Relaxed point defects in Cs3In2Sb3 (Cmcm)

Each is one defect in a periodic cell, named by the atoms that it adds and removes. Nearby atoms may have rearranged, and its site needn't be the most stable one. Unless it was free, the lattice is the bulk crystal's, which may come from another functional.

One Sb vacancy (Cs18In12Sb17, charge +3), relaxed in r2SCAN:
47
Lattice="-7.3741 -7.8648 0 7.3741 -7.8648 0 0 0 16.954" pbc="T T T"
Sb -2.515 -5.659 0.631
Sb 2.515 -5.668 0.631
Sb 0.008 -13.281 0.735
In 0.001 -4.414 0.935
In -2.489 -11.904 1.582
In 2.491 -11.89 1.585
Cs -4.941 -8.693 1.71
Cs 4.942 -8.692 1.711
Cs -0.004 -8.887 1.852
Cs 0.006 -13.341 4.231
Sb -2.755 -10.648 4.233
Sb 2.76 -10.627 4.235
Cs -2.277 -5.734 4.236
Cs 2.269 -5.745 4.234
Cs -0.006 -8.888 6.619
Cs -4.942 -8.7 6.757
Cs 4.94 -8.693 6.756
In -2.492 -11.907 6.884
In 2.491 -11.895 6.883
In -0.002 -4.419 7.533
Sb 0.007 -13.282 7.731
Sb -2.516 -5.667 7.84
Sb 2.511 -5.672 7.838
Sb -2.494 -10.187 9.202
Sb 2.507 -10.174 9.205
Sb 0.003 -2.288 9.276
In 0.013 -11.553 10.067
In -2.497 -3.809 10.128
In 2.512 -3.815 10.126
Cs 0.004 -7.138 10.487
Cs -5.009 -6.873 10.454
Cs 5.022 -6.871 10.45
Sb -0.002 -12.766 12.712
Cs -2.544 -9.954 12.708
Cs 2.553 -9.956 12.71
Sb -2.437 -5.141 12.712
Sb 2.437 -5.14 12.712
Cs 0.004 -2.182 12.71
Cs 0.005 -7.133 14.939
Cs -5.007 -6.867 14.969
Cs 5.024 -6.871 14.972
In -2.493 -3.805 15.295
In 2.512 -3.813 15.297
In 0.014 -11.55 15.355
Sb 0.006 -2.283 16.144
Sb -2.494 -10.181 16.217
Sb 2.509 -10.17 16.216

One Sb vacancy (Cs18In12Sb17, charge -3), relaxed in r2SCAN:
47
Lattice="-7.3741 -7.8648 0 7.3741 -7.8648 0 0 0 16.954" pbc="T T T"
Sb 2.498 -5.542 0.639
Sb -2.114 -5.644 0.693
In -2.234 -12.028 1.369
In 0.101 -4.039 1.534
In 2.432 -12.521 1.62
Cs 0.009 -8.867 1.845
Cs 4.744 -8.932 1.873
Cs -4.853 -8.772 1.956
Cs -0.181 -13.441 4.002
Sb 2.458 -10.67 4.243
Cs -2.444 -5.735 4.219
Cs 2.561 -5.578 4.171
Sb -0.004 -2.736 4.221
Sb -2.511 -10.478 4.314
Cs 0.032 -8.791 6.649
Cs 4.869 -8.796 6.611
Cs -4.959 -8.694 6.633
In -2.455 -11.8 6.845
In 2.417 -11.874 6.86
In -0.004 -4.033 6.866
Sb -0.018 -13.402 7.583
Sb -2.456 -5.484 7.748
Sb 2.468 -5.472 7.714
Sb -2.457 -10.174 9.221
Sb 0 -2.264 9.2
Sb 2.452 -10.184 9.266
In -0.014 -11.774 10.053
In -2.454 -3.734 10.074
In 2.461 -3.731 10.051
Cs 0.015 -6.878 10.31
Cs 4.909 -6.874 10.274
Cs -4.924 -6.839 10.332
Sb -0.067 -12.956 12.729
Cs -2.39 -10.074 12.703
Sb -2.393 -5.014 12.739
Sb 2.402 -4.998 12.699
Cs -0.006 -2.051 12.724
Cs 2.333 -10.188 12.83
Cs 0.108 -7.059 15.019
Cs 4.83 -7.009 15.015
Cs -4.885 -6.767 15.171
In 2.471 -3.668 15.389
In -2.424 -3.773 15.48
In -0.194 -12.106 15.758
Sb -2.6 -9.984 16.181
Sb -0.023 -2.143 16.259
Sb 2.353 -10.495 16.388

One Sb vacancy (Cs18In12Sb17, charge +1), relaxed in r2SCAN:
47
Lattice="-7.3741 -7.8648 0 7.3741 -7.8648 0 0 0 16.954" pbc="T T T"
Sb 2.358 -5.576 0.746
Sb -2.35 -5.573 0.756
In 0.001 -4.017 1.637
In -2.474 -12.224 1.692
In 2.462 -12.25 1.708
Cs -4.821 -8.885 1.861
Cs -0.011 -8.875 1.874
Cs 4.792 -8.894 1.862
Cs -0.017 -13.817 4.174
Sb -2.51 -10.725 4.214
Sb 2.498 -10.733 4.22
Sb -0.001 -2.728 4.245
Cs -2.39 -5.77 4.266
Cs 2.384 -5.768 4.259
Cs -0.01 -8.874 6.583
Cs 4.9 -8.758 6.643
Cs -4.925 -8.75 6.643
In -2.492 -11.949 6.866
In 2.479 -11.948 6.872
In -0.006 -4.05 6.903
Sb -0.004 -13.336 7.714
Sb -2.438 -5.53 7.758
Sb 2.433 -5.532 7.753
Sb -2.506 -10.166 9.17
Sb 2.498 -10.166 9.179
Sb -0.003 -2.287 9.221
In -0.002 -11.513 9.973
In -2.435 -3.774 10.065
In 2.437 -3.773 10.059
Cs 0.005 -6.958 10.321
Cs -4.944 -6.827 10.316
Cs 4.956 -6.83 10.317
Sb 0.01 -12.719 12.627
Cs -2.659 -9.873 12.693
Cs 2.665 -9.873 12.706
Sb -2.451 -5.088 12.722
Sb 2.457 -5.081 12.718
Cs -0.001 -2.157 12.727
In -0.007 -11.29 15.04
Cs 0.005 -6.978 15.03
Cs -5.019 -6.687 15.175
Cs 5.028 -6.685 15.156
In -2.4 -3.843 15.372
In 2.395 -3.834 15.367
Sb -2.405 -10.418 16.293
Sb 2.384 -10.448 16.313
Sb -0.008 -2.237 16.263

One Sb vacancy (Cs18In12Sb17, charge -1), relaxed in r2SCAN:
47
Lattice="-7.3741 -7.8648 0 7.3741 -7.8648 0 0 0 16.954" pbc="T T T"
Sb -0.001 -13.402 0.74
Sb -2.517 -5.574 0.693
Sb 2.523 -5.56 0.694
In -2.492 -11.969 1.557
In 2.491 -11.979 1.556
Cs -4.958 -8.843 1.72
Cs 4.936 -8.848 1.713
In -0.004 -3.993 1.724
Cs -0.004 -8.835 1.848
Cs -0.003 -13.411 4.234
Sb 2.602 -10.653 4.233
Sb -2.6 -10.641 4.234
Cs -2.317 -5.665 4.233
Cs 2.321 -5.65 4.233
Cs -0.001 -8.837 6.62
In 0.004 -3.991 6.745
Cs 4.943 -8.852 6.75
Cs -4.95 -8.84 6.752
In -2.489 -11.969 6.912
In 2.494 -11.979 6.912
Sb 0.004 -13.403 7.726
Sb -2.512 -5.57 7.775
Sb 2.527 -5.562 7.775
Sb -2.439 -10.181 9.211
Sb 2.45 -10.19 9.212
Sb 0.004 -2.389 9.268
In 0.008 -11.639 10.054
In -2.459 -3.819 10.065
In 2.48 -3.814 10.063
Cs 0.016 -6.848 10.298
Cs -4.936 -6.944 10.382
Cs 4.959 -6.943 10.384
Sb 0.002 -12.9 12.711
Cs -2.444 -9.997 12.71
Cs 2.457 -10 12.712
Sb -2.495 -5.093 12.711
Sb 2.506 -5.081 12.711
Cs 0 -2.197 12.711
Cs -4.942 -6.947 15.038
Cs 4.955 -6.942 15.037
Cs 0.014 -6.847 15.125
In 0.006 -11.638 15.368
In -2.464 -3.821 15.358
In 2.476 -3.813 15.359
Sb -2.443 -10.181 16.212
Sb 2.445 -10.188 16.212
Sb -0.002 -2.39 16.156

One Sb vacancy (Cs18In12Sb17, charge -2, atomic moments summing to 0.4 μB), relaxed in r2SCAN:
47
Lattice="-7.3741 -7.8648 0 7.3741 -7.8648 0 0 0 16.954" pbc="T T T"
Sb -2.166 -5.621 0.728
Sb 2.437 -5.551 0.66
In -2.366 -12.02 1.409
In 0.08 -4.005 1.569
In 2.493 -12.381 1.651
Cs 0.034 -8.882 1.805
Cs 4.768 -8.899 1.873
Cs -4.865 -8.722 1.932
Cs -0.111 -13.567 3.99
Sb 2.496 -10.686 4.23
Sb -2.504 -10.567 4.224
Cs -2.407 -5.744 4.238
Cs 2.508 -5.639 4.186
Sb 0.008 -2.724 4.236
Cs 0.035 -8.819 6.609
Cs 4.878 -8.806 6.64
Cs -4.921 -8.724 6.64
In -2.439 -11.845 6.825
In 2.428 -11.911 6.857
In 0.006 -4.036 6.884
Sb -0.029 -13.41 7.594
Sb 2.476 -5.478 7.717
Sb -2.454 -5.495 7.756
Sb -2.444 -10.169 9.188
Sb 2.44 -10.216 9.243
Sb 0.006 -2.273 9.207
In 2.479 -3.728 10.05
In -0.034 -11.764 10.051
In -2.454 -3.742 10.078
Cs 0.025 -6.869 10.309
Cs 4.903 -6.89 10.309
Cs -4.936 -6.837 10.347
Sb -0.071 -12.934 12.72
Cs -2.402 -10.022 12.697
Sb -2.41 -5.018 12.74
Sb 2.42 -4.985 12.711
Cs -0.004 -2.059 12.726
Cs 2.35 -10.161 12.81
Cs 0.066 -7.025 15.002
Cs 4.829 -6.988 15.036
Cs -4.926 -6.727 15.18
In 2.467 -3.676 15.393
In -2.417 -3.773 15.465
In -0.212 -12.059 15.724
Sb -2.588 -10 16.208
Sb -0.005 -2.15 16.263
Sb 2.393 -10.469 16.362

One Cs vacancy (Cs17In12Sb18, charge -1), relaxed in r2SCAN:
47
Lattice="-7.3741 -7.8648 0 7.3741 -7.8648 0 0 0 16.954" pbc="T T T"
Sb -2.493 -5.535 0.737
Sb 2.501 -5.535 0.741
Sb 0.003 -13.4 0.863
In 0 -4.148 1.591
In -2.402 -11.918 1.664
In 2.4 -11.918 1.666
Cs -4.993 -8.777 1.905
Cs -0.004 -8.801 1.872
Cs 4.986 -8.78 1.903
Sb -2.498 -10.56 4.235
Sb 2.5 -10.56 4.234
Cs -2.556 -5.752 4.233
Cs 2.555 -5.751 4.234
Sb -0.002 -2.911 4.234
Cs -4.994 -8.779 6.562
Cs -0.002 -8.802 6.595
Cs 4.984 -8.781 6.566
In -2.403 -11.919 6.805
In 2.402 -11.922 6.805
In 0 -4.15 6.874
Sb 0.003 -13.4 7.606
Sb -2.491 -5.538 7.727
Sb 2.501 -5.538 7.73
Sb -2.447 -10.195 9.188
Sb 2.456 -10.199 9.189
Sb 0.004 -2.369 9.189
In 0.008 -11.689 9.996
In -2.47 -3.792 10.047
In 2.489 -3.791 10.047
Cs -4.927 -6.912 10.299
Cs 0.015 -6.9 10.291
Cs 4.949 -6.91 10.298
Sb 0.004 -12.935 12.712
Cs -2.429 -10.013 12.711
Cs 2.443 -10.015 12.712
Sb -2.458 -5.075 12.71
Sb 2.464 -5.075 12.71
Cs 0.006 -2.162 12.71
Cs -4.928 -6.911 15.124
Cs 0.013 -6.898 15.128
Cs 4.949 -6.909 15.124
In 0.007 -11.687 15.428
In -2.472 -3.789 15.373
In 2.487 -3.79 15.373
Sb -2.449 -10.196 16.234
Sb 2.455 -10.197 16.235
Sb 0.003 -2.366 16.231

One In vacancy (Cs18In11Sb18, charge -3), relaxed in r2SCAN:
47
Lattice="-7.3741 -7.8648 0 7.3741 -7.8648 0 0 0 16.954" pbc="T T T"
Sb -2.764 -5.805 0.628
Sb 2.755 -5.774 0.638
Sb -0.008 -13.555 0.694
In -2.404 -12.076 1.495
In 2.4 -12.103 1.493
Cs -5.023 -9.032 1.824
Cs 5.007 -9.043 1.813
Cs 0 -8.784 1.863
Cs -2.165 -5.354 4.094
Cs 2.165 -5.348 4.096
Cs -0.009 -13.717 4.227
Sb -2.421 -10.695 4.189
Sb 2.422 -10.714 4.186
Sb -0.011 -2.369 4.496
Cs -0.008 -8.847 6.589
Cs -4.802 -8.638 6.676
Cs 4.781 -8.643 6.662
In -2.495 -11.921 6.841
In 2.487 -11.924 6.843
In -0.008 -3.697 6.927
Sb 0 -13.36 7.744
Sb -2.38 -5.411 7.691
Sb 2.384 -5.412 7.692
Sb -2.465 -10.189 9.21
Sb 2.463 -10.19 9.214
Sb 0.001 -2.191 9.376
In 0.002 -11.622 10.062
In -2.423 -3.776 10.107
In 2.434 -3.774 10.106
Cs 0.009 -6.881 10.323
Cs -4.883 -6.839 10.3
Cs 4.904 -6.846 10.303
Sb 0.001 -12.932 12.678
Cs -2.455 -10.024 12.731
Cs 2.468 -10.033 12.74
Sb -2.506 -5.113 12.729
Sb 2.516 -5.104 12.731
Cs 0.002 -2.259 12.812
Cs -5.021 -7.16 14.972
Cs 5.014 -7.147 14.979
Cs 0.014 -6.739 15.282
In 0.002 -11.7 15.385
In -2.458 -3.873 15.488
In 2.473 -3.859 15.483
Sb -2.399 -10.175 16.22
Sb 2.406 -10.196 16.228
Sb -0.001 -2.503 16.28

One In vacancy (Cs18In11Sb18, charge -2, atomic moments summing to 0.4 μB), relaxed in r2SCAN:
47
Lattice="-7.3741 -7.8648 0 7.3741 -7.8648 0 0 0 16.954" pbc="T T T"
Sb -2.764 -5.776 0.614
Sb 2.778 -5.776 0.632
Sb 0.009 -13.523 0.703
In -2.405 -12.056 1.486
In 2.413 -12.059 1.48
Cs -5.034 -9.009 1.765
Cs 5.017 -9.001 1.751
Cs 0 -8.775 1.832
Cs -2.199 -5.477 4.101
Cs 2.192 -5.458 4.099
Cs 0 -13.71 4.225
Sb -2.456 -10.676 4.196
Sb 2.463 -10.682 4.196
Sb -0.021 -2.47 4.471
Cs -0.008 -8.817 6.633
Cs -4.843 -8.63 6.727
Cs 4.817 -8.63 6.719
In -2.499 -11.906 6.863
In 2.489 -11.91 6.863
In -0.005 -3.751 6.972
Sb -0.002 -13.336 7.734
Sb -2.384 -5.412 7.695
Sb 2.386 -5.412 7.698
Sb -2.469 -10.177 9.212
Sb 2.464 -10.178 9.212
Sb -0.001 -2.191 9.389
In 0.001 -11.61 10.065
In -2.43 -3.768 10.112
In 2.437 -3.768 10.116
Cs 0.01 -6.892 10.342
Cs -4.895 -6.836 10.316
Cs 4.908 -6.84 10.321
Sb 0.005 -12.913 12.68
Cs -2.455 -10.009 12.728
Cs 2.461 -10.013 12.727
Sb -2.498 -5.114 12.714
Sb 2.507 -5.106 12.721
Cs 0.002 -2.239 12.846
Cs -5.019 -7.146 14.954
Cs 5.025 -7.131 14.957
Cs 0.021 -6.748 15.254
In 0.003 -11.675 15.382
In -2.491 -3.874 15.431
In 2.49 -3.872 15.456
Sb -2.404 -10.166 16.213
Sb 2.399 -10.172 16.209
Sb -0.014 -2.655 16.329

One interstitial Sb atom (Cs18In12Sb19, charge +1), loosely relaxed in r2SCAN:
49
Lattice="-7.3741 -7.8648 0 7.3741 -7.8648 0 0 0 16.954" pbc="T T T"
Sb 0.017 -13.315 0.684
Sb 2.451 -5.696 0.678
Sb -2.464 -5.447 0.679
Cs -4.919 -8.352 1.034
In -2.537 -12.066 1.488
In 0.074 -4.179 1.482
In 2.46 -11.886 1.577
Cs -0.098 -8.877 1.82
Cs 4.997 -8.864 1.82
Cs 0.153 -13.78 4.238
Sb -2.463 -10.959 4.239
Sb 2.457 -10.614 4.237
Sb -4.898 -9.636 4.237
Cs 2.447 -6.043 4.237
Cs -2.583 -5.888 4.238
Sb 0.018 -3.066 4.238
Cs -0.1 -8.877 6.655
Cs 4.996 -8.863 6.656
In 2.458 -11.885 6.898
In -2.538 -12.069 6.988
In 0.071 -4.179 6.995
Cs -4.92 -8.353 7.442
Sb 0.016 -13.317 7.792
Sb 2.449 -5.697 7.797
Sb -2.466 -5.447 7.796
Sb -2.5 -10.269 9.238
Sb 2.459 -10.112 9.204
Sb 0.039 -2.38 9.248
In 0.017 -11.552 10.081
In 2.456 -3.905 10.105
In -2.463 -3.683 10.084
Cs -0.083 -6.946 10.371
Cs 5.008 -6.933 10.373
Cs -4.908 -6.689 10.652
Sb -0.052 -12.781 12.715
Cs -2.553 -10.04 12.715
Cs 2.461 -9.837 12.715
Sb 2.457 -5.213 12.715
Sb -2.403 -4.918 12.715
Cs 0.095 -2.17 12.715
Cs -4.907 -6.686 14.777
Cs -0.082 -6.946 15.059
Cs 5.009 -6.932 15.057
In 0.018 -11.55 15.349
In 2.458 -3.904 15.325
In -2.462 -3.683 15.346
Sb -2.498 -10.265 16.193
Sb 2.461 -10.111 16.227
Sb 0.04 -2.381 16.181

One interstitial Sb atom (Cs18In12Sb19, charge -1), loosely relaxed in r2SCAN:
49
Lattice="-7.3741 -7.8648 0 7.3741 -7.8648 0 0 0 16.954" pbc="T T T"
Sb 1.878 -5.796 0.384
Sb 0.076 -13.549 0.736
Sb -2.321 -5.662 0.74
Sb 4.473 -6.212 1.353
In 2.498 -12.236 1.554
In -0.018 -4.068 1.585
In -2.089 -11.525 1.82
Cs -4.962 -8.696 1.873
Cs 4.869 -9.523 2.038
Cs 0.254 -8.682 1.969
Cs 2.519 -5.439 4.206
Cs -0.176 -13.704 4.279
Sb 2.358 -10.917 4.297
Cs -2.397 -5.828 4.284
Sb 0.03 -2.761 4.311
Sb -2.377 -10.276 4.375
Cs 4.82 -8.838 6.576
Cs -4.96 -8.728 6.707
Cs 0.152 -8.705 6.71
In 2.425 -12.039 6.929
In -2.409 -11.773 6.93
In 0.001 -4.052 6.92
Sb 2.518 -5.421 7.749
Sb -0.08 -13.388 7.814
Sb -2.432 -5.55 7.804
Sb 2.454 -10.25 9.241
Sb -0.018 -2.283 9.226
Sb -2.441 -10.069 9.286
In -0.039 -11.633 10.129
In -2.438 -3.778 10.095
In 2.468 -3.708 10.099
Cs 0.058 -6.862 10.346
Cs -4.934 -6.854 10.369
Cs 4.859 -6.919 10.37
Sb -2.457 -5.056 12.723
Sb 2.386 -4.977 12.732
Cs -0.052 -2.104 12.734
Sb -0.047 -12.929 12.755
Cs -2.506 -10.056 12.784
Cs 2.45 -10.109 12.766
Cs -0.163 -7.299 14.746
Cs 4.839 -7.108 14.847
Cs -4.893 -6.916 15.062
In -2.401 -3.822 15.432
In 2.372 -3.74 15.438
In -0.036 -11.697 15.477
Sb -0.054 -2.189 16.248
Sb 2.446 -10.276 16.285
Sb -2.494 -10.162 16.292

One interstitial Sb atom (Cs18In12Sb19, charge -3), loosely relaxed in r2SCAN:
49
Lattice="-7.3741 -7.8648 0 7.3741 -7.8648 0 0 0 16.954" pbc="T T T"
Sb 0.329 -13.672 0.522
Sb 2.1 -5.807 0.506
Sb -2.454 -5.683 0.727
Sb 4.898 -6.137 1.32
In 2.476 -12.095 1.556
In -0.025 -4.216 1.554
In -2.446 -11.346 1.848
Cs -5.098 -8.694 1.852
Cs 0.187 -8.687 1.865
Cs 4.914 -9.5 2.015
Cs -0.155 -13.48 4.181
Cs 2.611 -5.591 4.178
Sb 2.391 -10.813 4.299
Cs -2.458 -5.832 4.261
Sb 0.059 -2.936 4.301
Sb -2.453 -10.213 4.384
Cs 4.907 -8.776 6.493
Cs -5.04 -8.667 6.646
Cs 0.128 -8.655 6.642
In 2.45 -12.073 7.018
In -0.01 -4.202 7.018
In -2.459 -11.866 7.054
Sb -0.05 -13.427 7.73
Sb 2.498 -5.551 7.724
Sb -2.467 -5.67 7.761
Sb 2.493 -10.11 9.188
Sb -2.447 -9.982 9.247
Sb -0.042 -2.242 9.19
In 0.003 -11.509 9.932
In -2.459 -3.73 9.919
In 2.462 -3.631 9.928
Cs 4.91 -6.916 10.34
Cs -4.962 -6.941 10.358
Cs 0.045 -6.926 10.357
Sb -2.462 -5.069 12.643
Sb 0.017 -12.863 12.672
Cs -2.457 -10.082 12.723
Cs 2.497 -10.072 12.701
Sb 2.437 -4.988 12.672
Cs -0.046 -2.202 12.698
Cs -4.833 -7.124 14.825
Cs -0.086 -7.136 14.81
Cs 4.913 -7.088 14.763
In 0.048 -11.705 15.413
In -2.455 -3.888 15.375
In 2.41 -3.833 15.411
Sb -2.458 -10.163 16.224
Sb 2.492 -10.212 16.228
Sb -0.041 -2.337 16.219

One interstitial Cs atom (Cs19In12Sb18, charge +1), loosely relaxed in r2SCAN:
49
Lattice="-7.3741 -7.8648 0 7.3741 -7.8648 0 0 0 16.954" pbc="T T T"
Sb -2.458 -5.478 0.726
Sb 0.018 -13.426 0.766
Sb 2.444 -5.545 0.773
Cs 4.902 -9.055 1.285
In -2.454 -11.979 1.603
In 2.466 -11.869 1.563
In -0.021 -3.997 1.557
Cs -4.901 -8.8 1.852
Cs -0.019 -8.794 1.854
Cs 0.417 -13.296 4.236
Sb -2.444 -10.717 4.237
Sb 2.614 -10.424 4.238
Cs 4.886 -7.31 4.242
Cs -2.453 -5.639 4.237
Cs 2.045 -5.339 4.237
Sb -0.145 -2.568 4.238
Cs -4.901 -8.8 6.623
Cs -0.017 -8.793 6.62
In -2.453 -11.979 6.871
In 2.465 -11.871 6.911
In -0.018 -4.001 6.918
Cs 4.905 -9.064 7.191
Sb 0.018 -13.428 7.707
Sb -2.457 -5.479 7.748
Sb 2.447 -5.547 7.702
Sb -2.453 -10.234 9.196
Sb 2.371 -10.252 9.3
Sb 0.085 -2.379 9.3
In -0.049 -11.721 10.086
In -2.45 -3.809 10.126
In 2.516 -3.847 10.084
Cs -4.902 -6.937 10.331
Cs 0.01 -6.933 10.328
Cs 4.921 -6.902 10.407
Sb 0.004 -13.008 12.714
Cs -2.451 -10.024 12.714
Cs 2.419 -10.046 12.714
Sb -2.454 -5.12 12.715
Sb 2.459 -5.134 12.714
Cs 0.042 -2.174 12.714
Cs 4.92 -6.899 15.022
Cs -4.903 -6.936 15.097
Cs 0.008 -6.933 15.101
In -0.049 -11.72 15.342
In -2.451 -3.806 15.304
In 2.514 -3.846 15.344
Sb 2.371 -10.249 16.129
Sb 0.082 -2.376 16.128
Sb -2.455 -10.234 16.231

One interstitial In atom (Cs18In13Sb18, charge +3), relaxed in r2SCAN:
49
Lattice="-7.3741 -7.8648 0 7.3741 -7.8648 0 0 0 16.954" pbc="T T T"
Sb 0.155 -13.371 0.623
Sb -2.621 -5.521 0.616
Sb 2.46 -5.325 1
In -2.173 -11.939 1.436
In -0.282 -4.1 1.431
Cs -4.932 -8.42 1.467
In 2.462 -11.815 1.565
Cs -0.05 -8.723 1.788
Cs 4.974 -8.726 1.791
In 2.464 -3.547 3.356
Cs 0.074 -13.676 4.195
Sb -2.39 -10.778 4.22
Sb 2.464 -10.633 4.233
Cs -2.543 -5.828 4.19
Sb -0.067 -2.942 4.214
Cs 2.416 -6.853 4.436
Cs 5.033 -8.884 6.749
Cs -4.927 -8.781 6.66
Cs -0.117 -8.898 6.758
In 2.46 -11.927 6.864
In -2.5 -12.077 7.002
In 0.035 -4.219 7.003
Sb 0.011 -13.39 7.735
Sb -2.465 -5.537 7.73
Sb 2.462 -5.65 7.797
Sb -2.514 -10.231 9.214
Sb 2.466 -10.175 9.162
Sb 0.059 -2.377 9.216
In 0.012 -11.598 10.044
In -2.462 -3.752 10.045
In 2.471 -3.837 10.112
Cs -4.914 -6.881 10.316
Cs -0.039 -6.939 10.387
Cs 4.977 -6.93 10.398
Sb 0.002 -12.833 12.695
Cs -2.493 -9.958 12.694
Cs 2.47 -9.83 12.67
Sb -2.445 -4.994 12.691
Cs 0.023 -2.1 12.691
Sb 2.416 -5.105 12.771
Cs -4.919 -6.918 14.822
Cs 0.006 -6.806 15.129
Cs 4.935 -6.813 15.12
In 0.076 -11.539 15.307
In -2.526 -3.688 15.304
In 2.471 -3.721 15.404
Sb -2.418 -10.142 16.19
Sb 2.468 -10.027 16.224
Sb -0.023 -2.301 16.181

One interstitial In atom (Cs18In13Sb18, charge +1), relaxed in r2SCAN:
49
Lattice="-7.3741 -7.8648 0 7.3741 -7.8648 0 0 0 16.954" pbc="T T T"
Sb 0.013 -13.305 0.705
Sb 2.448 -5.749 0.677
Sb -2.454 -5.432 0.695
Cs -4.9 -8.375 1.122
In -2.566 -12.09 1.514
In 0.103 -4.196 1.506
In 2.462 -11.874 1.593
Cs -0.107 -8.892 1.843
Cs 5.006 -8.871 1.845
Cs 0.144 -13.72 4.239
Sb -2.46 -10.948 4.238
Sb 2.458 -10.591 4.238
In -4.922 -9.472 4.24
Cs 2.44 -6.044 4.237
Cs -2.583 -5.845 4.238
Sb -0.015 -3.066 4.238
Cs -0.108 -8.892 6.631
Cs 5.005 -8.871 6.631
In 2.461 -11.873 6.883
In -2.566 -12.089 6.962
In 0.101 -4.196 6.97
Cs -4.903 -8.373 7.358
Sb 0.011 -13.305 7.771
Sb 2.449 -5.747 7.798
Sb -2.457 -5.431 7.78
Sb -2.525 -10.285 9.225
Sb 2.46 -10.127 9.203
Sb 0.067 -2.392 9.234
In -0.001 -11.545 10.071
In 2.456 -3.943 10.101
In -2.44 -3.669 10.077
Cs -0.101 -6.972 10.361
Cs 5.024 -6.96 10.364
Cs -4.904 -6.613 10.604
Sb -0.064 -12.765 12.715
Cs -2.593 -10.048 12.716
Cs 2.461 -9.834 12.716
Sb 2.454 -5.252 12.715
Sb -2.391 -4.902 12.715
Cs 0.141 -2.17 12.713
Cs -4.904 -6.613 14.825
Cs -0.1 -6.973 15.067
Cs 5.024 -6.959 15.066
In 2.458 -3.944 15.329
In 0.001 -11.545 15.359
In -2.442 -3.669 15.353
Sb -2.523 -10.286 16.206
Sb 2.46 -10.125 16.228
Sb 0.068 -2.394 16.194

Sb in place of one Cs atom (Cs17In12Sb19, charge -2), relaxed in r2SCAN:
48
Lattice="-7.3741 -7.8648 0 7.3741 -7.8648 0 0 0 16.954" pbc="T T T"
Sb -2.376 -5.673 0.693
Sb 2.364 -5.659 0.699
Sb 0.007 -13.346 1.112
In -2.581 -12.047 1.386
In 2.585 -12.045 1.384
In -0.014 -4.167 1.53
Cs 0 -8.909 1.746
Cs 5.004 -8.679 1.949
Cs -5.019 -8.708 1.953
Sb 0.006 -12.731 4.234
Sb -2.295 -10.98 4.234
Sb 2.301 -10.978 4.233
Cs -2.502 -5.845 4.234
Cs 2.475 -5.81 4.234
Sb -0.027 -2.92 4.233
Cs -5.013 -8.716 6.513
Cs 5.007 -8.676 6.516
Cs -0.002 -8.912 6.719
In -0.017 -4.169 6.94
In -2.583 -12.06 7.088
In 2.59 -12.049 7.085
Sb 0.011 -13.346 7.358
Sb -2.373 -5.679 7.773
Sb 2.357 -5.666 7.769
Sb -2.566 -10.11 9.207
Sb 2.579 -10.103 9.208
Sb -0.007 -2.267 9.173
In 0.017 -11.658 9.922
In -2.417 -3.781 10.015
In 2.42 -3.768 10.008
Cs -4.996 -6.834 10.319
Cs 5.015 -6.805 10.314
Cs 0.004 -7.012 10.443
Sb 0.011 -12.725 12.709
Cs -2.463 -10.008 12.71
Cs 2.484 -9.996 12.711
Sb -2.447 -5.076 12.71
Sb 2.454 -5.06 12.711
Cs -0.002 -2.186 12.711
Cs 0.01 -7.005 14.981
Cs -5 -6.829 15.102
Cs 5.018 -6.803 15.11
In -2.415 -3.78 15.404
In 2.422 -3.766 15.41
In 0.016 -11.656 15.498
Sb -2.567 -10.106 16.212
Sb 2.581 -10.104 16.212
Sb -0.006 -2.266 16.249

Sb in place of one Cs atom (Cs17In12Sb19, charge -4), loosely relaxed in r2SCAN:
48
Lattice="-7.3741 -7.8648 0 7.3741 -7.8648 0 0 0 16.954" pbc="T T T"
Sb -0.026 -13.432 0.678
Sb -2.515 -5.473 0.671
Sb 2.447 -5.397 0.669
In -2.41 -11.858 1.333
In 2.349 -11.864 1.373
In -0.07 -4.022 1.415
Cs -4.905 -8.738 1.761
Cs 4.772 -8.63 1.902
Sb 0.223 -9.34 3.13
Sb -2.224 -10.487 3.965
Cs -2.226 -5.99 4.121
Cs -0.073 -13.573 4.248
Sb 2.468 -10.802 4.209
Cs 2.424 -5.662 4.171
Sb -0.044 -2.734 4.204
Cs 4.881 -8.619 6.548
Cs -4.841 -8.971 6.614
Cs -0.007 -8.755 6.794
In -2.381 -12.372 6.866
In -0.16 -4.078 6.9
In 2.503 -11.987 7.02
Sb -2.522 -5.625 7.714
Sb 2.132 -5.591 7.712
Sb 0.368 -13.639 7.818
Sb -2.417 -10.428 9.121
Sb 2.53 -10.075 9.215
Sb -0.113 -2.223 9.16
In 0.135 -11.741 9.972
In -2.473 -3.79 10.035
In 2.329 -3.814 9.951
Cs 4.884 -6.762 10.256
Cs -4.794 -7.163 10.505
Cs -0.086 -6.995 10.469
Cs -2.442 -10.177 12.625
Sb 0.049 -12.965 12.67
Cs 2.374 -10.024 12.692
Sb -2.451 -4.992 12.746
Sb 2.368 -5.035 12.691
Cs -0.007 -2.115 12.677
Cs -4.895 -6.922 15.039
Cs 4.866 -6.843 15.026
Cs -0.023 -7.022 15.33
In 0.046 -11.482 15.424
In -2.501 -3.599 15.438
In 2.411 -3.57 15.38
Sb -2.447 -10.025 16.092
Sb 2.525 -9.93 16.155
Sb -0.116 -2.087 16.175
